Relaxed structures from a DFT study of interstitial B at the 1/2⟨110⟩ edge dislocation in Cu (Fm-3m)

They can include metastable forms and reference structures, such as a clean host or a free molecule. Learned potentials proposed many of the starting structures, and made any amorphous part.

The defect in the dipole's cell (BCu744), relaxed in PBEsol with the first 500 atoms held:
745
Lattice="39.2928 0 0 0.0652 24.6673 2.1821 0 0 8.7284" pbc="T T T"
Cu 5.089 1.185 0.643
Cu 7.713 1.241 0.63
Cu 12.999 1.242 0.629
Cu 15.63 1.194 0.639
Cu 10.354 1.254 0.627
Cu 18.799 7.198 0.646
Cu 39.145 0.963 0.687
Cu 2.47 1.083 0.664
Cu 18.251 1.096 0.66
Cu 4.413 7.314 0.707
Cu 16.393 7.328 0.745
Cu 6.801 7.376 0.841
Cu 14.007 7.36 0.882
Cu 9.194 7.347 0.952
Cu 11.606 7.337 0.968
Cu 11.69 3.262 1.247
Cu 1.09 3.043 1.344
Cu 19.637 3.057 1.338
Cu 3.714 3.163 1.313
Cu 6.355 3.248 1.277
Cu 14.358 3.248 1.267
Cu 17.007 3.177 1.303
Cu 9.016 3.266 1.251
Cu 25.071 9.005 1.345
Cu 27.552 8.967 1.328
Cu 30.038 8.955 1.322
Cu 32.524 8.962 1.328
Cu 35.009 8.998 1.342
Cu 37.776 2.931 1.367
Cu 22.6 9.085 1.366
Cu 37.483 9.075 1.36
Cu 0.648 9.191 1.385
Cu 20.147 9.207 1.397
Cu 3.089 9.328 1.43
Cu 17.708 9.346 1.448
Cu 37.361 15.303 1.44
Cu 5.526 9.432 1.498
Cu 15.269 9.433 1.52
Cu 0.508 15.44 1.487
Cu 2.964 15.559 1.514
Cu 5.437 15.64 1.531
Cu 15.375 15.643 1.532
Cu 17.848 15.568 1.511
Cu 7.921 15.679 1.546
Cu 12.893 15.679 1.548
Cu 10.399 9.442 1.607
Cu 12.832 9.444 1.587
Cu 7.966 9.455 1.571
Cu 10.407 15.689 1.554
Cu 10.356 5.27 1.825
Cu 13.034 5.269 1.841
Cu 4.961 5.233 1.935
Cu 15.742 5.24 1.909
Cu 7.671 5.276 1.856
Cu 21.044 5.02 2.031
Cu 38.989 5.01 2.039
Cu 2.3 5.124 2.001
Cu 18.425 5.138 1.986
Cu 23.625 4.925 2.056
Cu 33.853 4.858 2.071
Cu 36.414 4.918 2.061
Cu 33.744 11.046 2.075
Cu 23.883 11.112 2.106
Cu 36.209 11.102 2.103
Cu 21.429 11.22 2.137
Cu 38.665 11.208 2.132
Cu 1.818 11.341 2.164
Cu 18.982 11.357 2.171
Cu 4.266 11.46 2.203
Cu 6.72 11.522 2.248
Cu 16.533 11.468 2.212
Cu 38.456 17.451 2.243
Cu 1.288 23.669 2.191
Cu 3.9 23.779 2.171
Cu 16.947 23.789 2.17
Cu 6.506 23.856 2.16
Cu 9.114 23.892 2.158
Cu 11.727 23.894 2.159
Cu 14.338 23.862 2.16
Cu 9.175 11.532 2.286
Cu 11.625 11.528 2.291
Cu 14.078 11.518 2.26
Cu 1.626 17.575 2.27
Cu 4.123 17.67 2.273
Cu 6.636 17.729 2.274
Cu 14.188 17.732 2.275
Cu 16.699 17.677 2.273
Cu 9.154 17.755 2.276
Cu 11.671 17.755 2.277
Cu 3.779 1.138 2.835
Cu 6.399 1.22 2.817
Cu 14.316 1.224 2.814
Cu 16.941 1.15 2.831
Cu 9.031 1.251 2.81
Cu 11.678 1.251 2.809
Cu 24.998 6.94 2.784
Cu 27.512 6.899 2.781
Cu 30.03 6.886 2.78
Cu 32.547 6.896 2.782
Cu 35.064 6.934 2.784
Cu 22.495 7.017 2.787
Cu 37.572 7.008 2.784
Cu 0.765 7.115 2.794
Cu 20.02 7.13 2.805
Cu 3.209 7.248 2.841
Cu 37.838 0.906 2.879
Cu 1.16 1.023 2.858
Cu 19.562 1.036 2.854
Cu 17.591 7.269 2.869
Cu 37.408 13.226 2.871
Cu 0.561 13.357 2.907
Cu 20.244 13.369 2.907
Cu 3.01 13.484 2.937
Cu 17.794 13.494 2.938
Cu 5.608 7.36 2.953
Cu 15.2 7.36 2.996
Cu 5.47 13.57 2.965
Cu 7.936 13.607 2.993
Cu 10.403 13.612 3.007
Cu 12.869 13.604 2.997
Cu 15.334 13.572 2.97
Cu 0.148 19.567 3.039
Cu 2.738 19.674 3.008
Cu 18.099 19.684 3.009
Cu 5.306 19.753 2.991
Cu 7.864 19.8 2.985
Cu 10.417 19.815 2.985
Cu 12.971 19.803 2.987
Cu 15.529 19.76 2.993
Cu 12.81 7.347 3.118
Cu 7.995 7.365 3.088
Cu 10.399 7.336 3.155
Cu 7.683 3.263 3.444
Cu 10.353 3.264 3.428
Cu 13.026 3.259 3.437
Cu 20.946 2.996 3.534
Cu 39.077 2.984 3.539
Cu 2.4 3.104 3.512
Cu 18.324 3.12 3.504
Cu 5.032 3.214 3.477
Cu 15.685 3.222 3.467
Cu 23.833 9.04 3.537
Cu 26.311 8.982 3.518
Cu 28.795 8.958 3.506
Cu 31.281 8.956 3.506
Cu 33.767 8.975 3.517
Cu 36.248 9.031 3.533
Cu 36.479 2.884 3.558
Cu 21.371 9.142 3.562
Cu 38.715 9.129 3.553
Cu 1.87 9.259 3.587
Cu 18.926 9.278 3.602
Cu 4.307 9.389 3.643
Cu 38.58 15.371 3.648
Cu 14.05 9.445 3.74
Cu 16.489 9.4 3.664
Cu 6.747 9.452 3.719
Cu 1.733 15.503 3.684
Cu 19.077 15.513 3.68
Cu 4.199 15.605 3.705
Cu 16.613 15.611 3.704
Cu 6.678 15.664 3.721
Cu 9.164 15.687 3.733
Cu 11.65 15.686 3.735
Cu 14.135 15.665 3.723
Cu 1.356 21.648 3.703
Cu 3.956 21.751 3.683
Cu 6.545 21.821 3.673
Cu 14.296 21.827 3.674
Cu 16.885 21.76 3.683
Cu 9.128 21.856 3.671
Cu 11.711 21.858 3.672
Cu 9.183 9.448 3.778
Cu 11.615 9.441 3.786
Cu 9.018 5.274 4.016
Cu 11.693 5.269 4.009
Cu 17.093 5.196 4.133
Cu 6.315 5.265 4.074
Cu 14.385 5.262 4.051
Cu 35.132 4.884 4.25
Cu 22.338 4.968 4.228
Cu 37.699 4.961 4.234
Cu 0.993 5.065 4.204
Cu 19.741 5.077 4.194
Cu 3.622 5.183 4.154
Cu 32.511 11.035 4.245
Cu 25.114 11.077 4.273
Cu 34.978 11.068 4.271
Cu 37.438 11.149 4.3
Cu 22.654 11.16 4.304
Cu 0.595 11.273 4.329
Cu 20.205 11.288 4.336
Cu 5.203 23.822 4.347
Cu 15.642 23.831 4.346
Cu 7.809 23.879 4.34
Cu 10.42 23.897 4.341
Cu 13.033 23.882 4.341
Cu 3.041 11.406 4.365
Cu 17.758 11.419 4.373
Cu 5.492 11.499 4.407
Cu 15.305 11.501 4.418
Cu 0.389 17.517 4.444
Cu 39.272 23.609 4.384
Cu 2.595 23.727 4.363
Cu 18.253 23.739 4.361
Cu 7.948 11.531 4.452
Cu 10.4 11.53 4.475
Cu 12.851 11.526 4.461
Cu 2.872 17.626 4.455
Cu 17.949 17.636 4.453
Cu 5.379 17.704 4.455
Cu 7.895 17.745 4.457
Cu 12.93 17.747 4.459
Cu 15.445 17.709 4.456
Cu 10.413 17.758 4.459
Cu 2.47 1.083 5.029
Cu 18.251 1.096 5.024
Cu 5.089 1.185 5.007
Cu 7.713 1.241 4.994
Cu 12.999 1.242 4.993
Cu 15.63 1.194 5.003
Cu 10.354 1.254 4.991
Cu 26.254 6.915 4.964
Cu 28.771 6.889 4.962
Cu 31.288 6.888 4.963
Cu 33.806 6.911 4.966
Cu 23.744 6.974 4.967
Cu 36.32 6.966 4.966
Cu 21.253 7.069 4.975
Cu 38.819 7.058 4.969
Cu 1.993 7.179 4.992
Cu 18.799 7.198 5.011
Cu 36.183 13.174 5.033
Cu 39.145 0.963 5.051
Cu 4.413 7.314 5.071
Cu 16.393 7.328 5.109
Cu 21.467 13.3 5.072
Cu 38.631 13.289 5.072
Cu 1.784 13.423 5.105
Cu 19.02 13.436 5.105
Cu 4.239 13.533 5.133
Cu 16.565 13.54 5.136
Cu 6.801 7.376 5.206
Cu 14.007 7.36 5.246
Cu 6.703 13.594 5.162
Cu 9.17 13.612 5.185
Cu 11.636 13.61 5.187
Cu 14.101 13.593 5.167
Cu 1.447 19.623 5.204
Cu 4.023 19.717 5.18
Cu 16.812 19.727 5.182
Cu 6.586 19.781 5.169
Cu 9.141 19.811 5.166
Cu 11.694 19.812 5.167
Cu 14.249 19.785 5.171
Cu 9.194 7.347 5.316
Cu 11.606 7.337 5.332
Cu 6.355 3.248 5.641
Cu 14.358 3.248 5.632
Cu 9.016 3.266 5.615
Cu 11.69 3.262 5.612
Cu 37.776 2.931 5.731
Cu 1.09 3.043 5.708
Cu 19.637 3.057 5.702
Cu 3.714 3.163 5.677
Cu 17.007 3.177 5.668
Cu 25.071 9.005 5.709
Cu 27.552 8.967 5.693
Cu 30.038 8.955 5.686
Cu 32.524 8.962 5.692
Cu 35.009 8.998 5.707
Cu 22.6 9.085 5.73
Cu 37.483 9.075 5.724
Cu 0.648 9.191 5.75
Cu 20.147 9.207 5.761
Cu 3.089 9.328 5.794
Cu 17.708 9.346 5.812
Cu 37.361 15.303 5.804
Cu 5.526 9.432 5.862
Cu 15.269 9.433 5.884
Cu 7.966 9.455 5.936
Cu 0.508 15.44 5.851
Cu 2.964 15.559 5.878
Cu 5.437 15.64 5.896
Cu 15.375 15.643 5.896
Cu 17.848 15.568 5.875
Cu 7.921 15.679 5.91
Cu 10.407 15.689 5.918
Cu 12.893 15.679 5.912
Cu 39.343 21.589 5.898
Cu 2.658 21.703 5.874
Cu 18.184 21.713 5.874
Cu 5.251 21.791 5.859
Cu 7.837 21.843 5.854
Cu 13.003 21.847 5.855
Cu 15.589 21.798 5.86
Cu 10.42 21.861 5.854
Cu 10.399 9.442 5.971
Cu 12.832 9.444 5.951
Cu 7.671 5.276 6.22
Cu 10.356 5.27 6.189
Cu 13.034 5.268 6.205
Cu 18.425 5.138 6.35
Cu 4.961 5.233 6.299
Cu 15.742 5.24 6.273
Cu 23.625 4.925 6.421
Cu 33.853 4.858 6.435
Cu 36.414 4.918 6.425
Cu 21.044 5.02 6.395
Cu 38.989 5.01 6.403
Cu 2.3 5.124 6.365
Cu 33.744 11.046 6.439
Cu 23.883 11.112 6.471
Cu 36.209 11.102 6.468
Cu 21.429 11.22 6.501
Cu 38.665 11.208 6.496
Cu 1.818 11.341 6.528
Cu 18.982 11.357 6.535
Cu 3.9 23.779 6.536
Cu 16.947 23.789 6.534
Cu 6.506 23.856 6.524
Cu 9.114 23.892 6.523
Cu 11.727 23.894 6.523
Cu 14.338 23.862 6.525
Cu 4.266 11.46 6.567
Cu 6.72 11.522 6.612
Cu 9.175 11.532 6.65
Cu 14.078 11.518 6.624
Cu 16.533 11.468 6.577
Cu 38.456 17.451 6.607
Cu 1.626 17.575 6.634
Cu 4.123 17.67 6.637
Cu 6.636 17.729 6.638
Cu 14.188 17.732 6.639
Cu 16.699 17.677 6.637
Cu 9.154 17.755 6.641
Cu 11.671 17.755 6.642
Cu 1.288 23.669 6.555
Cu 11.625 11.528 6.655
Cu 24.998 6.94 7.148
Cu 27.512 6.899 7.145
Cu 30.03 6.886 7.144
Cu 32.547 6.896 7.146
Cu 35.064 6.934 7.148
Cu 37.572 7.008 7.148
Cu 37.838 0.906 7.243
Cu 1.16 1.023 7.222
Cu 19.562 1.036 7.218
Cu 3.779 1.138 7.199
Cu 6.399 1.22 7.181
Cu 14.316 1.224 7.178
Cu 16.941 1.15 7.195
Cu 9.031 1.251 7.173
Cu 11.678 1.251 7.173
Cu 22.495 7.017 7.151
Cu 0.765 7.115 7.157
Cu 20.02 7.13 7.168
Cu 3.209 7.248 7.204
Cu 17.591 7.269 7.233
Cu 37.408 13.226 7.235
Cu 5.608 7.36 7.316
Cu 0.561 13.357 7.271
Cu 20.244 13.369 7.271
Cu 3.01 13.484 7.302
Cu 17.794 13.494 7.303
Cu 5.47 13.57 7.33
Cu 15.334 13.572 7.334
Cu 7.864 19.8 7.349
Cu 10.417 19.815 7.349
Cu 15.2 7.36 7.36
Cu 7.936 13.607 7.357
Cu 10.403 13.612 7.371
Cu 12.869 13.604 7.362
Cu 0.148 19.567 7.403
Cu 2.738 19.674 7.372
Cu 18.099 19.684 7.374
Cu 5.306 19.753 7.355
Cu 12.971 19.803 7.351
Cu 15.529 19.76 7.357
Cu 10.399 7.336 7.519
Cu 12.809 7.347 7.482
Cu 7.995 7.365 7.452
Cu 5.032 3.214 7.841
Cu 15.685 3.222 7.83
Cu 7.683 3.263 7.808
Cu 10.353 3.264 7.792
Cu 13.026 3.259 7.801
Cu 36.479 2.884 7.921
Cu 20.946 2.996 7.898
Cu 39.077 2.984 7.902
Cu 2.4 3.104 7.875
Cu 18.324 3.12 7.868
Cu 23.833 9.04 7.901
Cu 26.311 8.982 7.882
Cu 28.795 8.958 7.869
Cu 31.281 8.956 7.869
Cu 33.767 8.975 7.881
Cu 36.248 9.031 7.896
Cu 21.371 9.142 7.926
Cu 38.715 9.129 7.917
Cu 1.87 9.259 7.951
Cu 18.926 9.278 7.965
Cu 4.307 9.389 8.007
Cu 16.489 9.4 8.028
Cu 38.58 15.371 8.013
Cu 1.733 15.503 8.049
Cu 19.077 15.513 8.045
Cu 3.956 21.751 8.048
Cu 6.545 21.821 8.037
Cu 14.296 21.827 8.038
Cu 16.885 21.76 8.048
Cu 9.128 21.856 8.036
Cu 11.711 21.858 8.036
Cu 9.183 9.448 8.142
Cu 14.05 9.445 8.104
Cu 6.747 9.452 8.083
Cu 4.199 15.605 8.07
Cu 16.613 15.611 8.069
Cu 6.678 15.664 8.086
Cu 9.164 15.687 8.098
Cu 11.65 15.686 8.099
Cu 14.135 15.665 8.088
Cu 1.356 21.648 8.067
Cu 11.615 9.441 8.15
Cu 6.315 5.265 8.438
Cu 9.018 5.274 8.38
Cu 11.693 5.269 8.373
Cu 14.385 5.262 8.414
Cu 3.622 5.183 8.518
Cu 17.093 5.196 8.497
Cu 35.132 4.884 8.613
Cu 22.338 4.968 8.592
Cu 37.699 4.961 8.597
Cu 0.993 5.065 8.568
Cu 19.741 5.077 8.558
Cu 32.511 11.035 8.608
Cu 25.114 11.077 8.637
Cu 34.978 11.068 8.635
Cu 37.438 11.149 8.663
Cu 22.654 11.16 8.668
Cu 0.595 11.273 8.693
Cu 20.205 11.288 8.699
Cu 3.041 11.406 8.729
Cu 17.758 11.419 8.737
Cu 39.272 23.609 8.749
Cu 2.595 23.727 8.727
Cu 18.253 23.739 8.725
Cu 5.203 23.822 8.711
Cu 15.642 23.831 8.711
Cu 7.809 23.879 8.705
Cu 10.42 23.897 8.706
Cu 13.033 23.882 8.706
Cu 5.492 11.499 8.771
Cu 7.948 11.531 8.816
Cu 10.4 11.53 8.839
Cu 12.851 11.526 8.825
Cu 15.305 11.501 8.782
Cu 0.389 17.517 8.809
Cu 2.872 17.626 8.82
Cu 17.949 17.636 8.818
Cu 5.379 17.704 8.82
Cu 7.895 17.745 8.822
Cu 12.93 17.747 8.823
Cu 15.445 17.709 8.821
Cu 10.413 17.758 8.824
Cu 26.254 6.915 9.328
Cu 28.771 6.889 9.326
Cu 31.288 6.888 9.327
Cu 33.806 6.911 9.329
Cu 23.744 6.974 9.331
Cu 36.32 6.966 9.33
Cu 21.253 7.069 9.338
Cu 38.819 7.058 9.332
Cu 1.993 7.179 9.356
Cu 36.183 13.174 9.398
Cu 21.467 13.3 9.436
Cu 38.631 13.289 9.437
Cu 1.784 13.423 9.47
Cu 19.02 13.436 9.47
Cu 4.239 13.533 9.498
Cu 16.565 13.54 9.501
Cu 6.703 13.594 9.527
Cu 9.17 13.612 9.549
Cu 14.101 13.593 9.532
Cu 4.023 19.717 9.545
Cu 16.812 19.727 9.546
Cu 6.586 19.781 9.534
Cu 9.141 19.811 9.531
Cu 11.694 19.812 9.532
Cu 14.249 19.785 9.536
Cu 11.636 13.61 9.552
Cu 1.447 19.623 9.568
Cu 2.658 21.703 10.239
Cu 18.184 21.713 10.239
Cu 5.251 21.791 10.224
Cu 7.837 21.843 10.218
Cu 13.003 21.847 10.22
Cu 15.589 21.798 10.224
Cu 10.42 21.861 10.219
Cu 39.343 21.589 10.263
Cu 28.706 0.688 0.711
Cu 31.321 0.743 0.705
Cu 26.093 0.782 0.701
Cu 33.935 0.789 0.716
Cu 23.48 0.871 0.701
Cu 36.539 0.861 0.707
Cu 20.867 0.98 0.685
Cu 27.439 2.778 1.377
Cu 30.009 2.76 1.378
Cu 32.594 2.797 1.381
Cu 35.184 2.85 1.381
Cu 22.25 2.944 1.363
Cu 24.85 2.853 1.373
Cu 25.18 15.204 1.37
Cu 34.924 15.202 1.376
Cu 22.745 15.314 1.439
Cu 20.304 15.449 1.483
Cu 28.855 17.277 1.894
Cu 31.259 17.263 1.919
Cu 26.466 17.244 2.021
Cu 33.645 17.25 2.043
Cu 28.745 4.823 2.07
Cu 31.292 4.826 2.07
Cu 26.194 4.857 2.065
Cu 28.811 11.03 2.053
Cu 31.276 11.027 2.054
Cu 26.346 11.05 2.076
Cu 24.078 17.327 2.163
Cu 36.035 17.32 2.168
Cu 21.657 17.458 2.238
Cu 27.396 23.387 2.201
Cu 30.111 23.37 2.204
Cu 32.755 23.403 2.245
Cu 24.767 23.463 2.23
Cu 35.363 23.458 2.236
Cu 22.161 23.568 2.213
Cu 37.97 23.555 2.215
Cu 19.554 23.686 2.19
Cu 19.193 17.582 2.265
Cu 25.143 13.142 2.829
Cu 27.599 13.113 2.784
Cu 30.047 13.109 2.765
Cu 32.499 13.104 2.787
Cu 34.957 13.135 2.829
Cu 27.42 0.716 2.872
Cu 29.993 0.699 2.873
Cu 24.785 0.83 2.885
Cu 32.631 0.77 2.894
Cu 35.237 0.822 2.895
Cu 22.173 0.925 2.877
Cu 22.69 13.236 2.871
Cu 20.666 19.575 3.03
Cu 25.874 19.332 3.114
Cu 34.183 19.362 3.144
Cu 36.836 19.449 3.077
Cu 23.262 19.453 3.07
Cu 28.717 19.331 3.152
Cu 31.545 19.318 3.185
Cu 26.403 15.186 3.516
Cu 28.837 15.202 3.456
Cu 31.265 15.186 3.463
Cu 33.704 15.176 3.522
Cu 26.152 2.811 3.553
Cu 28.724 2.769 3.558
Cu 31.295 2.776 3.557
Cu 33.888 2.822 3.564
Cu 23.552 2.896 3.551
Cu 23.961 15.248 3.59
Cu 36.143 15.244 3.592
Cu 21.525 15.381 3.645
Cu 27.117 21.363 3.648
Cu 30.346 21.364 3.673
Cu 22.061 21.544 3.722
Cu 38.047 21.531 3.73
Cu 19.472 21.662 3.702
Cu 24.632 21.431 3.756
Cu 32.851 21.374 3.789
Cu 35.441 21.427 3.756
Cu 27.649 17.287 4.142
Cu 30.057 17.321 4.082
Cu 24.914 4.887 4.242
Cu 27.579 11.041 4.245
Cu 30.044 11.032 4.233
Cu 32.461 17.25 4.163
Cu 27.471 4.839 4.25
Cu 30.018 4.824 4.253
Cu 32.569 4.839 4.251
Cu 25.262 17.264 4.284
Cu 34.844 17.269 4.29
Cu 22.867 17.39 4.39
Cu 37.241 17.383 4.396
Cu 20.429 17.524 4.438
Cu 28.745 23.17 4.421
Cu 26.067 23.437 4.412
Cu 31.449 23.404 4.423
Cu 34.066 23.431 4.425
Cu 23.458 23.519 4.405
Cu 36.668 23.503 4.409
Cu 20.855 23.628 4.384
B 28.724 20.732 4.56
Cu 20.866 0.98 5.049
Cu 26.372 13.126 4.989
Cu 28.823 13.121 4.952
Cu 31.272 13.111 4.955
Cu 33.728 13.114 4.99
Cu 23.916 13.182 5.034
Cu 28.707 0.748 5.068
Cu 26.082 0.803 5.068
Cu 31.336 0.766 5.073
Cu 33.939 0.791 5.08
Cu 23.476 0.873 5.066
Cu 36.539 0.86 5.072
Cu 21.974 19.517 5.231
Cu 38.148 19.507 5.235
Cu 19.378 19.632 5.198
Cu 24.647 19.411 5.308
Cu 35.503 19.4 5.293
Cu 27.377 19.404 5.395
Cu 30.08 19.415 5.415
Cu 32.791 19.362 5.379
Cu 30.05 15.216 5.634
Cu 27.435 2.797 5.744
Cu 30.014 2.78 5.746
Cu 32.6 2.804 5.746
Cu 22.248 2.945 5.727
Cu 24.846 2.858 5.738
Cu 35.186 2.85 5.745
Cu 25.182 15.21 5.739
Cu 27.621 15.207 5.664
Cu 32.482 15.181 5.672
Cu 34.924 15.201 5.74
Cu 22.744 15.312 5.802
Cu 20.304 15.45 5.847
Cu 23.383 21.484 5.918
Cu 36.737 21.474 5.924
Cu 20.776 21.603 5.893
Cu 26.036 21.419 5.97
Cu 31.457 21.395 6
Cu 34.118 21.392 5.953
Cu 28.849 17.335 6.282
Cu 31.257 17.314 6.282
Cu 28.751 21.462 6.338
Cu 28.745 4.828 6.438
Cu 31.295 4.831 6.436
Cu 26.192 4.862 6.431
Cu 28.811 11.036 6.417
Cu 31.277 11.031 6.418
Cu 26.346 11.053 6.441
Cu 26.454 17.29 6.381
Cu 33.65 17.254 6.4
Cu 24.068 17.325 6.524
Cu 36.036 17.32 6.533
Cu 21.654 17.46 6.602
Cu 19.192 17.582 6.629
Cu 27.382 23.438 6.623
Cu 30.133 23.425 6.629
Cu 32.756 23.412 6.603
Cu 24.769 23.472 6.588
Cu 35.364 23.458 6.599
Cu 22.161 23.568 6.576
Cu 37.971 23.554 6.579
Cu 19.552 23.685 6.555
Cu 27.597 13.121 7.148
Cu 30.048 13.116 7.128
Cu 27.401 0.749 7.245
Cu 30.013 0.73 7.246
Cu 22.173 0.923 7.241
Cu 25.142 13.145 7.194
Cu 32.501 13.107 7.151
Cu 34.957 13.136 7.193
Cu 22.69 13.237 7.235
Cu 24.781 0.828 7.252
Cu 32.637 0.769 7.262
Cu 35.238 0.82 7.26
Cu 36.839 19.449 7.437
Cu 23.277 19.455 7.429
Cu 20.665 19.575 7.39
Cu 25.996 19.385 7.534
Cu 34.17 19.366 7.504
Cu 31.444 19.369 7.588
Cu 28.741 19.378 7.68
Cu 28.836 15.205 7.821
Cu 31.267 15.19 7.824
Cu 26.144 2.817 7.923
Cu 28.725 2.767 7.931
Cu 31.304 2.781 7.926
Cu 33.891 2.821 7.929
Cu 23.549 2.896 7.916
Cu 26.4 15.196 7.877
Cu 33.705 15.18 7.884
Cu 36.143 15.246 7.957
Cu 23.961 15.252 7.954
Cu 21.525 15.381 8.01
Cu 24.68 21.431 8.092
Cu 32.813 21.373 8.127
Cu 35.434 21.424 8.118
Cu 22.072 21.54 8.083
Cu 38.044 21.531 8.092
Cu 19.476 21.661 8.064
Cu 27.31 21.381 8.258
Cu 30.17 21.378 8.28
Cu 30.058 17.307 8.444
Cu 27.647 17.287 8.498
Cu 32.454 17.259 8.513
Cu 27.47 4.837 8.617
Cu 30.019 4.822 8.619
Cu 32.572 4.841 8.618
Cu 24.912 4.889 8.608
Cu 27.578 11.038 8.607
Cu 30.044 11.028 8.595
Cu 25.266 17.278 8.64
Cu 34.837 17.274 8.655
Cu 20.859 23.625 8.747
Cu 22.87 17.392 8.754
Cu 37.239 17.384 8.76
Cu 20.428 17.523 8.802
Cu 26.064 23.438 8.774
Cu 28.751 23.36 8.761
Cu 31.455 23.404 8.784
Cu 34.061 23.424 8.787
Cu 23.464 23.511 8.766
Cu 36.665 23.5 8.772
Cu 28.823 13.105 9.313
Cu 31.275 13.1 9.316
Cu 26.369 13.119 9.35
Cu 33.73 13.113 9.352
Cu 23.914 13.182 9.397
Cu 24.574 19.397 9.628
Cu 35.521 19.398 9.648
Cu 21.954 19.514 9.587
Cu 38.15 19.506 9.599
Cu 19.375 19.631 9.562
Cu 32.85 19.341 9.708
Cu 27.32 19.362 9.767
Cu 30.133 19.362 9.803
Cu 27.621 15.177 10.02
Cu 30.053 15.181 9.992
Cu 32.486 15.17 10.031
Cu 25.92 21.385 10.273
Cu 31.559 21.36 10.304
Cu 34.138 21.388 10.309
Cu 23.358 21.481 10.273
Cu 36.744 21.474 10.288
Cu 20.768 21.603 10.256
Cu 28.733 21.366 10.369
